Relaxed surfaces of NiGe (Pnma)

Miller indices refer to the conventional cell with roughly a = 5.3 Å, b = 3.4 Å, c = 5.8 Å. A slab's termination, or an adsorbate's site, needn't be the most stable one. Unless it was free, the lattice is the bulk crystal's, which may come from another functional.

A (012) slab (16 Ge and 16 Ni atoms), relaxed in r2SCAN:
32
Lattice="5.3174 0 0 0 9.0077 0 0 0 22.5098" pbc="T T F"
Ge 4.341 7.183 7.108
Ni 0.12 5.137 7.454
Ge 1.808 3.501 7.732
Ni 2.724 5.677 7.751
Ge 3.576 1.661 8.047
Ni 2.711 8.425 8.271
Ni 5.203 8.897 8.611
Ge 1.071 6.833 8.79
Ni 0.044 2.662 9.243
Ge 4.188 4.713 9.28
Ge 1.584 0.902 9.818
Ni 2.662 3.022 9.969
Ge 3.717 7.99 10.331
Ni 2.628 5.842 10.584
Ni 5.294 6.302 10.901
Ge 0.953 4.146 11.074
Ge 4.364 2.229 11.436
Ni 0.024 0.074 11.608
Ni 2.69 0.533 11.926
Ge 1.601 7.393 12.178
Ni 2.656 3.354 12.54
Ge 3.733 5.473 12.692
Ge 1.129 1.663 13.23
Ni 5.274 3.714 13.267
Ge 4.247 8.55 13.72
Ni 0.114 6.486 13.899
Ni 2.606 6.958 14.238
Ge 1.741 4.715 14.463
Ni 2.593 0.698 14.759
Ge 3.509 2.874 14.778
Ni 5.198 1.238 15.056
Ge 0.976 8.2 15.402

A (012) slab with CO2H added as an adsorbate (1 C, 32 Ge, 1 H, 32 Ni and 2 O atoms), relaxed in r2SCAN with the first 32 atoms held:
68
Lattice="5.3174 9.0077 0 -5.3174 9.0077 0 0 0 22.5098" pbc="T T F"
Ge -0.976 7.183 5.858
Ge -0.976 16.191 5.858
Ni 0.12 5.137 6.204
Ni 0.12 14.145 6.204
Ge 1.808 3.501 6.482
Ni -2.593 5.677 6.501
Ni 2.724 5.677 6.501
Ge 1.808 12.509 6.482
Ge -1.741 10.669 6.797
Ge 3.576 10.669 6.797
Ni -2.606 8.425 7.021
Ni 2.711 8.425 7.021
Ni -0.114 8.897 7.361
Ni 5.203 8.897 7.361
Ge 1.071 6.833 7.54
Ge 1.071 15.841 7.54
Ni 0.044 2.662 7.993
Ge -1.129 4.713 8.03
Ni 0.044 11.669 7.993
Ge -1.129 13.721 8.03
Ge -3.733 9.91 8.568
Ge 1.584 9.91 8.568
Ni -2.656 12.029 8.719
Ni 2.662 12.029 8.719
Ge -1.601 7.99 9.081
Ge 3.717 7.99 9.081
Ni -2.69 5.842 9.334
Ni 2.628 5.842 9.334
Ni -0.024 6.302 9.651
Ni -0.024 15.309 9.651
Ge 0.953 4.146 9.824
Ge 0.953 13.154 9.824
Ge -0.962 2.221 10.192
Ge -0.958 11.237 10.178
Ni 0.026 9.086 10.319
Ni 0.017 0.068 10.389
Ni -2.619 9.53 10.684
Ni 2.679 9.548 10.72
Ge -3.712 7.392 10.922
Ge 1.59 7.395 10.937
Ni 2.63 12.316 11.328
Ni -2.653 12.368 11.293
Ge -1.614 5.453 11.441
Ge -1.582 14.494 11.427
Ni -0.014 3.715 12.009
Ge 1.055 10.619 12.009
Ge -4.165 10.659 11.991
Ni -0.042 12.732 11.992
Ge -0.98 8.578 12.488
Ge 4.175 8.611 12.507
Ni 0.126 6.435 12.602
Ni 0.093 15.556 12.628
Ni -2.697 7 12.975
Ni 2.617 6.954 12.989
Ge 1.774 4.704 13.225
Ge 1.715 13.768 13.205
Ni -2.682 9.691 13.507
Ge -1.75 11.85 13.51
Ge 3.558 11.98 13.522
Ni -0.15 1.28 13.801
Ni 2.515 9.772 13.772
Ni -0.035 10.193 13.977
Ge -4.352 8.241 14.133
Ge 0.934 7.978 14.265
C 1.976 10.463 15.443
O 0.838 10.904 15.656
H 3.66 10.092 16.182
O 2.81 10.445 16.489

A (012) slab with CO2H added as an adsorbate (1 C, 32 Ge, 1 H, 32 Ni and 2 O atoms), relaxed in r2SCAN with the first 32 atoms held:
68
Lattice="5.3174 9.0077 0 -5.3174 9.0077 0 0 0 22.5098" pbc="T T F"
Ge -0.976 7.183 5.858
Ge -0.976 16.191 5.858
Ni 0.12 5.137 6.204
Ni 0.12 14.145 6.204
Ge 1.808 3.501 6.482
Ni -2.593 5.677 6.501
Ni 2.724 5.677 6.501
Ge 1.808 12.509 6.482
Ge -1.741 10.669 6.797
Ge 3.576 10.669 6.797
Ni -2.606 8.425 7.021
Ni 2.711 8.425 7.021
Ni -0.114 8.897 7.361
Ni 5.203 8.897 7.361
Ge 1.071 6.833 7.54
Ge 1.071 15.841 7.54
Ni 0.044 2.662 7.993
Ge -1.129 4.713 8.03
Ni 0.044 11.669 7.993
Ge -1.129 13.721 8.03
Ge -3.733 9.91 8.568
Ge 1.584 9.91 8.568
Ni -2.656 12.029 8.719
Ni 2.662 12.029 8.719
Ge -1.601 7.99 9.081
Ge 3.717 7.99 9.081
Ni -2.69 5.842 9.334
Ni 2.628 5.842 9.334
Ni -0.024 6.302 9.651
Ni -0.024 15.309 9.651
Ge 0.953 4.146 9.824
Ge 0.953 13.154 9.824
Ge -0.947 2.221 10.175
Ge -0.97 11.238 10.195
Ni 0.032 0.055 10.347
Ni 0.021 9.087 10.359
Ni -2.643 9.545 10.696
Ni 2.687 9.541 10.675
Ge -3.7 7.383 10.922
Ge 1.6 7.396 10.928
Ni -2.683 12.348 11.321
Ni 2.664 12.366 11.28
Ge -1.581 5.474 11.445
Ge -1.594 14.484 11.447
Ni -0.03 3.73 12.012
Ge -4.246 10.639 12.023
Ge 1.13 10.678 11.971
Ni -0.052 12.725 12.024
Ge -1.086 8.575 12.471
Ge 4.275 8.586 12.457
Ni 0.114 15.507 12.646
Ni 0.112 6.508 12.652
Ni -2.678 6.919 12.997
Ni 2.621 6.987 12.983
Ge 1.747 4.745 13.22
Ge 1.73 13.708 13.227
Ni -2.72 9.739 13.543
Ni 2.609 9.732 13.492
Ge 3.528 11.91 13.516
Ge -1.81 11.901 13.562
Ni -0.111 10.269 13.804
Ni -0.115 1.239 13.987
Ge -4.279 8.157 14.127
Ge 0.985 8.229 14.134
C -0.279 0.495 15.716
O 0.209 17.337 15.902
H 4.051 10.825 16.576
O 4.438 9.97 16.801

A (012) slab with CO2H added as an adsorbate (1 C, 32 Ge, 1 H, 32 Ni and 2 O atoms), relaxed in r2SCAN with the first 32 atoms held:
68
Lattice="5.3174 9.0077 0 -5.3174 9.0077 0 0 0 22.5098" pbc="T T F"
Ge -0.976 7.183 5.858
Ge -0.976 16.191 5.858
Ni 0.12 5.137 6.204
Ni 0.12 14.145 6.204
Ge 1.808 3.501 6.482
Ni -2.593 5.677 6.501
Ni 2.724 5.677 6.501
Ge 1.808 12.509 6.482
Ge -1.741 10.669 6.797
Ge 3.576 10.669 6.797
Ni -2.606 8.425 7.021
Ni 2.711 8.425 7.021
Ni -0.114 8.897 7.361
Ni 5.203 8.897 7.361
Ge 1.071 6.833 7.54
Ge 1.071 15.841 7.54
Ni 0.044 2.662 7.993
Ge -1.129 4.713 8.03
Ni 0.044 11.669 7.993
Ge -1.129 13.721 8.03
Ge -3.733 9.91 8.568
Ge 1.584 9.91 8.568
Ni -2.656 12.029 8.719
Ni 2.662 12.029 8.719
Ge -1.601 7.99 9.081
Ge 3.717 7.99 9.081
Ni -2.69 5.842 9.334
Ni 2.628 5.842 9.334
Ni -0.024 6.302 9.651
Ni -0.024 15.309 9.651
Ge 0.953 4.146 9.824
Ge 0.953 13.154 9.824
Ge -0.943 2.218 10.179
Ge -0.971 11.24 10.198
Ni 0.025 0.052 10.373
Ni 0.024 9.089 10.352
Ni 2.688 9.544 10.67
Ni -2.648 9.553 10.692
Ge -3.696 7.387 10.915
Ge 1.601 7.397 10.929
Ni -2.689 12.338 11.33
Ni 2.668 12.368 11.272
Ge -1.585 5.476 11.442
Ge -1.603 14.481 11.452
Ni -0.032 3.737 11.999
Ge -4.265 10.637 12.034
Ge 1.13 10.685 11.966
Ni -0.051 12.733 12.022
Ge -1.082 8.574 12.459
Ge 4.271 8.589 12.493
Ni 0.108 6.506 12.646
Ni 0.118 15.508 12.63
Ni -2.682 6.926 12.986
Ni 2.614 6.984 12.99
Ge 1.738 4.74 13.224
Ge 1.735 13.713 13.228
Ni -2.705 9.746 13.523
Ni 2.579 9.711 13.487
Ge 3.521 11.878 13.496
Ge -1.798 11.903 13.562
Ni -0.106 10.262 13.803
Ni -0.068 1.225 13.983
Ge -4.275 8.17 14.122
Ge 0.967 8.211 14.145
O -0.308 1.045 15.942
O 0.533 16.968 15.981
C -0.003 18.005 16.517
H 5.121 8.905 17.592

A (012) slab with CO2H added as an adsorbate (1 C, 32 Ge, 1 H, 32 Ni and 2 O atoms), relaxed in r2SCAN with the first 32 atoms held:
68
Lattice="5.3174 9.0077 0 -5.3174 9.0077 0 0 0 22.5098" pbc="T T F"
Ge -0.976 7.183 5.858
Ge -0.976 16.191 5.858
Ni 0.12 5.137 6.204
Ni 0.12 14.145 6.204
Ge 1.808 3.501 6.482
Ni -2.593 5.677 6.501
Ni 2.724 5.677 6.501
Ge 1.808 12.509 6.482
Ge -1.741 10.669 6.797
Ge 3.576 10.669 6.797
Ni -2.606 8.425 7.021
Ni 2.711 8.425 7.021
Ni -0.114 8.897 7.361
Ni 5.203 8.897 7.361
Ge 1.071 6.833 7.54
Ge 1.071 15.841 7.54
Ni 0.044 2.662 7.993
Ge -1.129 4.713 8.03
Ni 0.044 11.669 7.993
Ge -1.129 13.721 8.03
Ge -3.733 9.91 8.568
Ge 1.584 9.91 8.568
Ni -2.656 12.029 8.719
Ni 2.662 12.029 8.719
Ge -1.601 7.99 9.081
Ge 3.717 7.99 9.081
Ni -2.69 5.842 9.334
Ni 2.628 5.842 9.334
Ni -0.024 6.302 9.651
Ni -0.024 15.309 9.651
Ge 0.953 4.146 9.824
Ge 0.953 13.154 9.824
Ge -0.948 2.228 10.179
Ge -0.959 11.237 10.202
Ni 0.037 9.097 10.346
Ni 0.004 0.069 10.372
Ni -2.652 9.548 10.696
Ni 2.699 9.548 10.709
Ge -3.725 7.401 10.921
Ge 1.607 7.398 10.927
Ni 2.655 12.388 11.244
Ni -2.677 12.336 11.326
Ge -1.587 5.479 11.428
Ge -1.589 14.476 11.446
Ni -0.014 3.745 11.984
Ge -4.26 10.63 12.033
Ni -0.049 12.701 12.025
Ge 1.197 10.668 12.069
Ge -1.06 8.56 12.427
Ge 4.226 8.635 12.543
Ni 0.122 6.473 12.618
Ni 0.098 15.543 12.636
Ni -2.686 6.954 12.959
Ni 2.613 6.965 12.991
Ge 1.749 4.721 13.223
Ge 1.718 13.738 13.205
Ge 3.563 11.945 13.428
Ni -2.692 9.712 13.502
Ge -1.808 11.892 13.566
Ni 2.613 9.762 13.769
Ni -0.146 10.232 13.816
Ni -0.052 1.267 14
Ge -4.278 8.18 14.121
Ge 0.911 8.152 14.141
O 2.8 9.789 15.751
O -0.385 1.499 15.905
C 3.813 10.193 16.378
H 3.702 10.282 17.468
